Relaxed structures: amorphous Fe63B27Co5Ta5

A learned potential made each cell by melting and quenching, and DFT then relaxed it at 0 K.

A cell of the glass, with its volume free (B26Co5Fe61Ta5), relaxed in r2SCAN:
97
Lattice="10.0182 0 0 0 10.0182 0 0 0 10.0182" pbc="T T T"
Ta 0.064 5.582 0.172
Fe 1.199 8.064 0.294
Fe 2.892 6.223 0.402
B 6.229 7.216 0.406
B 2.262 2.198 0.56
Fe 5.841 9.219 0.597
Fe 7.859 6.102 0.739
Fe 9.875 0.138 0.831
Co 5.541 5.312 0.885
B 7.706 8.281 0.869
Fe 6.891 1.344 0.994
Fe 3.561 3.943 1.024
Fe 7.93 3.595 1.096
Fe 0.437 2.867 1.291
Fe 3.425 8.697 1.321
Ta 4.301 1.372 1.382
B 4.748 7.087 1.454
B 8.771 1.671 1.601
Co 9.43 7.854 1.978
Fe 1.486 4.965 2.109
Fe 1.85 0.356 2.236
Fe 5.649 3.477 2.335
B 9.321 4.302 2.439
B 1.407 8.296 2.45
Fe 6.6 7.459 2.519
B 9.306 6.003 2.624
Fe 2.901 6.674 2.68
Fe 2.53 2.672 2.78
B 6.199 1.524 2.937
Fe 7.374 5.125 2.87
Ta 7.865 9.797 2.899
B 4.554 7.826 3.113
Fe 5.195 9.751 3.149
Fe 0.039 1.485 3.295
Fe 7.936 2.682 3.336
Fe 5.054 5.734 3.409
B 3.459 0.78 3.509
Fe 0.825 6.714 3.879
Fe 0.696 3.775 3.995
Fe 2.838 8.857 3.998
Fe 8.334 7.317 4.139
Fe 0.293 9.294 4.099
Fe 4.659 2.289 4.183
Fe 3.048 4.637 4.298
B 6.713 6.004 4.638
B 3.858 7.061 4.572
Fe 2.018 1.537 4.805
Fe 8.731 5.015 4.786
B 8.788 0.725 4.864
Fe 6.739 1.093 4.922
Fe 5.943 8.124 4.861
Fe 6.408 3.834 5.206
Fe 4.369 0.268 5.533
Fe 9.206 2.753 5.471
B 2.63 6.41 5.624
B 9.442 6.822 5.785
B 2.163 9.707 5.814
Co 0.899 5.328 5.872
Fe 1.099 7.923 5.932
Fe 8.251 8.868 6.134
Co 3.993 3.153 6.301
Ta 4.891 5.838 6.264
Fe 0.339 0.637 6.354
B 2.829 4.795 6.5
Fe 7.57 6.383 6.544
Fe 3.563 8.217 6.546
B 6.289 9.944 6.54
Fe 1.527 3.13 6.691
Fe 7.996 1.25 6.895
Fe 2.863 1.073 7.181
Fe 7.654 3.709 7.337
Co 5.872 8.138 7.257
Fe 5.635 1.784 7.378
B 9.593 2.457 7.445
B 5.59 3.873 7.405
Fe 9.877 4.522 7.8
Fe 9.712 7.247 7.834
Fe 1.623 9.127 7.858
Ta 2.141 6.406 7.992
B 8.344 5.798 8.458
Fe 9.41 9.626 8.489
Fe 4.351 9.699 8.54
Fe 6.991 0.051 8.631
Fe 4.026 4.699 8.608
Fe 6.32 5.567 8.604
Fe 0.976 1.76 8.778
Fe 7.52 7.751 8.86
Fe 3.671 2.323 8.958
Fe 4.665 7.225 9.073
Fe 8.665 2.121 9.344
B 8.03 4.345 9.314
B 2.949 8.271 9.255
B 5.47 1.159 9.439
Fe 1.809 3.966 9.404
Fe 5.969 3.198 9.56
Fe 2.305 0.209 9.819
B 9.217 8.004 9.981

A cell of the glass, with its volume free (B28Co5Fe65Ta5), relaxed in r2SCAN:
103
Lattice="10.1883 0 0 0 10.1883 0 0 0 10.1883" pbc="T T T"
Fe 7.089 7.381 0.044
Fe 9.683 1.669 0.152
Fe 4.959 6.35 0.362
Fe 6.094 9.82 0.39
B 9.218 3.918 0.497
Fe 3.7 8.474 0.542
B 5.571 2.804 0.56
Ta 1.773 3.169 0.606
Fe 4.201 1.06 0.698
Fe 0.269 9.444 0.67
Fe 9.419 7.363 0.871
Fe 0.351 5.293 1.169
B 7.845 0.71 1.34
B 1.043 1.087 1.344
Fe 7.698 2.862 1.38
B 5.608 8.123 1.453
Co 3.163 5.456 1.572
Fe 7.946 5.516 1.561
Fe 1.583 7.303 1.618
B 2.62 1.448 1.787
Fe 5.766 4.486 1.957
Fe 3.759 3.202 2.1
Fe 5.845 1.731 2.258
Ta 7.854 8.73 2.292
Fe 2.177 9.705 2.352
Fe 9.709 0.483 2.572
B 0.077 8.534 2.57
Fe 3.818 7.742 2.821
Fe 5.236 9.625 2.947
Ta 9.393 3.562 3.017
Fe 6.081 6.908 3.034
Fe 1.662 4.516 3.137
Fe 1.345 2.044 3.268
B 6.823 3.205 3.4
B 2.467 6.385 3.366
Fe 9.736 6.554 3.403
Fe 7.619 0.988 3.526
Fe 3.654 1.277 3.566
B 5.024 3.29 3.676
Fe 4.325 5.393 3.915
B 1.242 0.102 4.123
Co 7.543 5.149 4.14
Fe 1.542 8.114 4.122
B 7.799 7.248 4.232
B 4.948 7.937 4.529
Fe 9.317 8.818 4.578
Fe 5.629 1.679 4.844
Fe 3.165 3.407 4.825
Fe 9.636 1.189 4.852
B 0.848 3.373 4.853
B 3.396 7.177 4.951
Fe 6.743 8.931 5.004
Fe 3.489 9.495 4.963
Fe 7.829 2.919 5.129
Fe 1.798 5.78 5.18
Fe 9.681 4.988 5.331
B 0.273 7.141 5.517
B 7.395 0.827 5.556
Fe 5.6 4.035 5.649
Fe 6.145 6.459 5.551
B 3.822 1.256 5.726
Fe 1.763 1.663 5.753
Fe 0.932 9.676 5.974
Fe 8.385 6.874 6.335
Fe 9.564 2.849 6.589
Fe 5.53 0.161 6.681
Co 4.731 7.964 6.666
Fe 1.453 4.07 6.774
B 9.962 8.257 6.783
B 0.031 1 6.883
Ta 2.256 7.931 6.94
Fe 8.489 9.936 6.88
Fe 7.468 4.611 6.966
Ta 3.707 5.381 6.984
Fe 6.891 2.173 7.239
Fe 3.804 2.748 7.15
B 9.436 4.734 7.42
Fe 3.006 0.342 7.489
Fe 0.521 6.287 7.483
B 5.541 3.885 7.815
Fe 6.953 8.308 7.84
Fe 1.136 2.115 8.246
Fe 5.896 6.115 8.212
B 9.128 1.31 8.295
Fe 0.412 9.88 8.375
B 6.603 0.115 8.485
B 2.484 3.79 8.567
B 3.885 7.237 8.656
Fe 9.396 7.907 8.683
Fe 4.61 9.251 8.719
Fe 5.139 1.674 8.83
Co 8.677 3.25 8.769
B 3.08 2.135 9.025
Fe 0.493 4.436 9.063
Fe 8.588 5.74 9.158
Co 1.723 8.11 9.428
Fe 2.514 5.798 9.485
Fe 4.273 3.925 9.645
B 0.491 6.467 9.62
Fe 8.346 9.738 9.63
Fe 7.234 1.641 9.732
Fe 6.666 4.323 9.67
Fe 2.18 0.424 9.878

A cell of the glass, with its volume free (B26Co5Fe61Ta5), relaxed in r2SCAN:
97
Lattice="9.9887 0 0 0 9.9887 0 0 0 9.9887" pbc="T T T"
B 1.81 0.276 0.125
Ta 0.759 2.478 0.311
Ta 8.032 0.751 0.549
Fe 7.82 8.199 0.475
Fe 8.12 3.267 0.621
Fe 7.258 5.476 0.689
Fe 5.405 7.924 0.727
Ta 0.865 8.09 0.675
Fe 3.235 1.864 0.763
Fe 4.616 5.728 0.856
Ta 5.397 3.23 0.965
Fe 5.379 0.535 1.194
Fe 0.096 4.856 1.276
Fe 0.296 0.461 1.528
B 8.866 6.754 1.519
B 3.3 7.782 1.474
Fe 2.137 6.053 1.683
Fe 2.576 9.961 2.056
Fe 3.055 4.012 2.178
Fe 6.77 7.061 2.438
B 7.107 3.711 2.457
B 6.031 5.136 2.453
Fe 9.139 8.664 2.63
Co 9.18 2.601 2.659
B 8.669 0.668 2.799
Co 6.748 1.8 2.844
Fe 6.863 9.37 2.842
Fe 1.613 2.278 2.944
Fe 8.327 5.205 2.88
Fe 4.557 8.845 2.908
Fe 4.018 1.763 3.1
Fe 0.173 6.623 3.166
Fe 4.31 6.32 3.258
Fe 2.116 8.025 3.376
Fe 5.376 3.698 3.838
Fe 0.693 0.292 3.876
B 2.222 5.809 3.851
Fe 0.587 4.371 3.981
B 3.009 9.941 4.139
B 5.887 7.548 4.279
B 0.053 8.432 4.525
Fe 7.923 3.484 4.565
Fe 2.877 3.817 4.555
Fe 8.122 7.595 4.627
Fe 7.943 0.737 4.666
Fe 6.68 5.639 4.702
Fe 5.062 0.67 4.823
B 8.896 5.532 4.807
B 6.413 9.098 4.872
B 2.738 7.024 5.044
Fe 0.109 2.238 5.063
B 6.363 2.144 5.306
Fe 4.212 8.458 5.289
B 4.485 2.753 5.4
Fe 0.742 6.527 5.485
Fe 1.738 8.945 5.617
Fe 2.58 1.44 5.707
Ta 4.327 5.617 5.899
B 1.471 3.576 6.024
B 9.448 8.089 6.183
Fe 9.494 4.258 6.325
Fe 9.597 0.15 6.386
Co 6.094 3.78 6.438
Fe 6.422 7.723 6.453
Fe 6.777 0.205 6.636
Fe 8.089 2.301 6.737
Fe 8.54 6.338 6.887
B 6.409 5.72 7.048
Fe 4.9 1.693 7.122
Fe 3.251 3.521 7.138
Fe 2.66 7.367 7.083
B 1.546 0.145 7.269
Co 3.835 9.559 7.39
Fe 0.704 2.298 7.505
Fe 1.462 5.284 7.528
Fe 0.53 7.874 7.899
B 3.418 5.567 8.017
B 8.167 0.716 8.147
Fe 4.738 7.289 8.087
Co 8.291 8.669 8.109
Fe 7.537 4.347 8.338
Fe 2.651 1.379 8.517
Fe 5.155 4.694 8.572
B 2.04 9.127 8.712
Fe 6.531 2.142 8.781
B 8.807 2.248 8.819
Fe 9.797 4.261 8.786
Fe 6.827 6.791 8.782
Fe 6.058 9.477 8.798
Fe 0.172 0.265 8.907
B 4.249 2.77 8.898
B 4.656 1.095 9.223
Fe 9.135 6.434 9.341
Fe 2.783 6.96 9.442
Fe 2.725 4.187 9.621
B 1.139 5.748 9.691
Fe 3.655 9.311 9.945

A cell of the glass, with its volume free (B28Co5Fe65Ta5), relaxed in r2SCAN:
103
Lattice="10.175 0 0 0 10.175 0 0 0 10.175" pbc="T T T"
Fe 2.804 5.344 0.125
Co 8.802 0.409 0.192
Fe 0.845 6.766 0.249
B 0.089 2.096 0.378
Fe 3.815 9.332 0.385
Fe 1.384 0.436 0.824
Fe 8.246 2.706 0.81
Fe 7.301 6.904 0.908
B 1.787 8.5 0.883
Fe 3.577 1.413 1.167
Fe 5.824 2.908 1.248
B 7.782 8.978 1.194
Fe 0.214 4.221 1.299
Fe 6.214 0.551 1.368
B 9.333 6.376 1.499
Fe 9.95 8.965 1.511
B 1.512 2.361 1.728
Ta 5.008 5.413 1.778
Fe 3.321 7.275 1.813
Fe 7.716 4.787 1.936
Fe 5.83 8.336 1.942
Co 3.29 3.505 2.045
Fe 9.889 1.515 2.291
B 4.416 9.884 2.311
Fe 2.109 5.373 2.627
Fe 0.809 7.269 2.705
Fe 2.357 9.278 2.685
B 9.099 3.364 3.019
Fe 8.367 7.612 3.028
Fe 8.129 10.07 2.96
Co 4.727 1.884 3.191
Co 7.423 2.229 3.312
Fe 9.557 5.417 3.374
Fe 2.154 1.335 3.46
Fe 1.015 3.407 3.523
Fe 6.477 6.255 3.69
Fe 5.905 0.043 3.805
Fe 5.723 3.856 3.848
Fe 4.349 8.193 3.844
B 3.802 0.051 3.918
B 2.486 7.334 3.905
B 7.787 4.315 4.007
Fe 0.135 9.433 4
Fe 3.945 5.791 4.14
B 9.947 7.267 4.445
Co 3.312 3.55 4.534
Fe 9.807 1.552 4.551
B 6.214 1.811 4.93
Fe 6.842 8.459 4.996
Fe 2.273 9.475 5.136
Fe 9.421 3.788 5.158
Ta 1.259 5.496 5.292
B 5.329 7.072 5.279
B 8.966 8.475 5.257
Fe 4.127 1.352 5.429
Fe 8.057 0.337 5.544
Ta 8.242 6.16 5.586
B 6.004 0.307 5.757
Fe 7.093 3.429 5.97
Fe 5.356 5.155 6.001
Ta 1.654 2.367 6.1
Fe 3.307 7.072 6.087
Fe 4.569 9.132 6.082
B 3.276 4.827 6.243
Fe 0.585 7.736 6.296
Fe 0.208 10.057 6.638
Fe 9.192 2.146 6.865
B 0.256 4.042 6.937
Fe 4.15 3.069 7.017
B 6.64 9.502 7.005
B 2.255 8.654 7.055
B 8.727 4.197 7.2
Fe 6.173 1.575 7.302
Fe 5.952 7.388 7.277
Fe 8.363 8.286 7.314
Fe 2.915 0.418 7.41
Fe 7.186 5.396 7.71
B 5.782 3.894 7.83
Fe 9.917 5.901 7.809
Fe 2.073 4.247 7.935
Fe 8.168 0.476 8.077
Fe 4.318 5.569 8.09
Fe 1.966 6.687 8.16
B 2.817 2.27 8.356
Fe 3.918 8.478 8.352
B 9.739 9.593 8.634
Fe 0.734 1.194 8.666
Fe 7.498 3.071 8.686
Fe 9.88 3.36 8.903
B 7.191 6.892 9.031
Fe 1.472 8.994 9
Fe 4.812 1.238 9.241
Ta 6.478 9.131 9.38
B 2.705 0.831 9.453
B 0.893 4.949 9.484
Fe 4.26 3.57 9.581
B 6.963 1.321 9.697
Fe 9.006 8.009 9.682
Fe 6.374 4.872 9.821
Fe 8.797 5.36 9.837
Fe 4.966 7.028 9.946
B 2.833 7.497 9.946
Fe 1.931 2.981 10.042
